Relaxed surfaces of Zr3MgN (Pm-3m)

Miller indices refer to the conventional cell with roughly a = 4.5 Å. A slab's termination, or an adsorbate's site, needn't be the most stable one. Unless it was free, the lattice is the bulk crystal's, which may come from another functional.

A (100) slab (3 Mg, 3 N and 9 Zr atoms), relaxed in r2SCAN+rVV10 with the first 5 atoms held:
15
Lattice="4.5086 0 0 0 4.5086 0 0 0 26.2714" pbc="T T F"
Mg 0 0 12.009
Zr 2.254 2.254 12.009
Zr 2.254 0 14.263
Zr 0 2.254 14.263
N 2.254 2.254 14.263
Mg 0 0 7.564
Zr 2.254 2.254 7.638
Zr 2.254 0 9.697
Zr 0 2.254 9.697
N 2.254 2.254 9.82
Mg 0 0 16.55
Zr 2.254 2.254 16.528
Zr 2.254 0 18.724
Zr 0 2.254 18.724
N 2.254 2.254 18.929

A (111) slab (12 Mg, 12 N and 36 Zr atoms), relaxed in r2SCAN+rVV10:
60
Lattice="6.3761 0 0 0 11.0437 0 0 0 30.6181" pbc="T T F"
N 0 11.032 8.018
Zr 1.642 0.97 8.741
Zr 4.734 0.97 8.741
Zr 0 9.122 8.74
Mg 0 3.701 8.762
Zr 3.188 3.659 8.819
Zr 1.534 6.452 8.802
Zr 4.842 6.452 8.802
Mg 3.188 9.181 8.772
N 3.188 1.871 10.096
N 0 7.333 10.125
Mg 0 0.003 11.364
Zr 3.188 0.006 11.361
Zr 1.593 2.764 11.406
Zr 4.783 2.764 11.406
Zr 0 5.511 11.43
Mg 3.188 5.524 11.359
Zr 1.594 8.281 11.395
Zr 4.782 8.281 11.395
N 0 3.67 12.735
N 3.188 9.215 12.703
Zr 0 1.832 14.007
Mg 3.188 1.838 14.002
Zr 1.6 4.603 14.009
Zr 4.776 4.603 14.009
Mg 0 7.364 14.015
Zr 3.188 7.362 13.995
Zr 1.59 10.128 13.989
Zr 4.786 10.128 13.989
N 3.188 5.531 15.311
N 0 11.034 15.307
Zr 1.588 0.918 16.609
Zr 4.788 0.918 16.609
Mg 0 3.684 16.617
Zr 3.188 3.69 16.611
Zr 1.598 6.438 16.629
Zr 4.778 6.438 16.629
Zr 0 9.204 16.624
Mg 3.188 9.201 16.603
N 3.188 1.852 17.883
N 0 7.351 17.915
Zr 3.188 0.011 19.188
Zr 1.595 2.758 19.212
Zr 4.781 2.758 19.212
Zr 1.594 8.285 19.223
Zr 4.782 8.285 19.223
Zr 0 5.516 19.257
Mg 3.188 5.519 19.254
Mg 0 11.041 19.259
N 0 3.651 20.522
N 3.188 9.233 20.493
Zr 0 1.863 21.799
Mg 0 7.384 21.846
Zr 1.654 10.114 21.817
Zr 4.722 10.114 21.817
Mg 3.188 1.821 21.856
Zr 1.546 4.551 21.878
Zr 4.83 4.551 21.878
Zr 3.188 7.444 21.878
N 3.188 5.534 22.6

A (110) slab (10 Mg, 10 N and 30 Zr atoms), relaxed in r2SCAN+rVV10:
50
Lattice="6.3761 0 0 0 9.0171 0 0 0 30.9402" pbc="T T F"
Zr 1.7 6.763 7.627
Zr 4.676 6.763 7.627
Zr 3.188 0.094 9
Zr 3.188 4.414 9
Mg 0 4.512 9.005
Mg 0 9.014 9.005
N 3.188 2.254 9.248
N 3.188 6.763 9.155
Zr 1.555 2.254 10.68
Zr 4.821 2.254 10.68
Zr 1.595 6.763 10.681
Zr 4.781 6.763 10.681
Zr 0 0.009 12.273
Mg 3.188 0.004 12.272
N 0 2.254 12.28
Zr 0 4.5 12.273
Mg 3.188 4.505 12.272
N 0 6.763 12.284
Zr 1.593 2.254 13.882
Zr 4.783 2.254 13.882
Zr 1.6 6.763 13.863
Zr 4.776 6.763 13.863
Mg 0 0 15.47
Zr 3.188 0 15.47
N 3.188 2.254 15.475
Mg 0 4.509 15.47
Zr 3.188 4.509 15.47
N 3.188 6.763 15.465
Zr 1.6 2.254 17.077
Zr 4.776 2.254 17.077
Zr 1.593 6.763 17.058
Zr 4.783 6.763 17.058
N 0 2.254 18.657
Zr 0 4.517 18.667
Mg 3.188 4.512 18.669
N 0 6.763 18.66
Zr 0 9.009 18.667
Mg 3.188 9.013 18.669
Zr 1.595 2.254 20.259
Zr 4.781 2.254 20.259
Zr 1.555 6.763 20.261
Zr 4.821 6.763 20.261
N 3.188 6.763 21.693
N 3.188 2.254 21.785
Mg 0 0.003 21.935
Mg 0 4.505 21.935
Zr 3.188 4.603 21.94
Zr 3.188 8.923 21.94
Zr 1.7 2.254 23.313
Zr 4.676 2.254 23.313

A (221) slab (14 Mg, 14 N and 42 Zr atoms), relaxed in r2SCAN+rVV10:
70
Lattice="6.3761 0 0 0 19.1282 0 0 0 25.52" pbc="T T F"
Mg 0 0.162 7.528
Zr 3.188 0.367 7.513
Zr 1.546 16.624 8.203
Zr 4.83 16.624 8.203
N 3.188 2.183 8.397
Zr 1.714 7.058 8.513
Zr 4.662 7.058 8.513
N 0 11.861 8.785
Mg 3.188 13.848 8.833
Zr 3.188 4.317 8.853
Mg 0 4.413 8.944
Zr 0 13.914 8.865
Zr 1.627 10.954 9.615
Zr 4.749 10.954 9.615
N 0 16.037 9.654
Zr 1.561 1.737 9.808
Zr 4.816 1.737 9.808
N 3.188 6.288 9.904
Mg 3.188 18.143 10.394
Zr 0 18.147 10.487
Mg 0 8.426 10.649
Zr 3.188 8.41 10.772
Zr 1.593 15.462 11.14
Zr 4.783 15.462 11.14
N 3.188 10.6 11.185
N 0 1.117 11.288
Zr 1.597 5.78 11.366
Zr 4.779 5.78 11.366
Mg 0 12.748 11.814
Zr 3.188 12.746 11.806
Zr 0 3.179 12.143
Mg 3.188 3.183 12.07
N 3.188 14.859 12.638
Zr 1.594 0.531 12.76
Zr 4.782 0.531 12.76
Zr 1.594 10.095 12.76
Zr 4.782 10.095 12.76
N 0 5.332 12.882
Mg 0 17.008 13.45
Zr 3.188 17.012 13.377
Zr 0 7.445 13.714
Mg 3.188 7.443 13.706
Zr 1.591 14.411 14.154
Zr 4.785 14.411 14.154
N 3.188 19.074 14.232
N 0 9.591 14.335
Zr 1.595 4.729 14.38
Zr 4.781 4.729 14.38
Zr 0 11.781 14.748
Mg 3.188 11.765 14.871
Zr 3.188 2.044 15.033
Mg 0 2.047 15.126
N 0 13.903 15.616
Zr 1.628 18.454 15.712
Zr 4.749 18.454 15.712
N 3.188 4.154 15.866
Zr 1.561 9.237 15.905
Zr 4.815 9.237 15.905
Mg 3.188 15.778 16.576
Mg 0 6.343 16.687
Zr 3.188 6.277 16.655
N 3.188 8.33 16.735
Zr 0 15.873 16.667
Zr 1.474 13.132 17.007
Zr 4.902 13.132 17.007
N 0 18.008 17.123
Zr 1.642 3.567 17.317
Zr 4.734 3.567 17.317
Zr 0 0.695 18.007
Mg 3.188 0.901 17.992
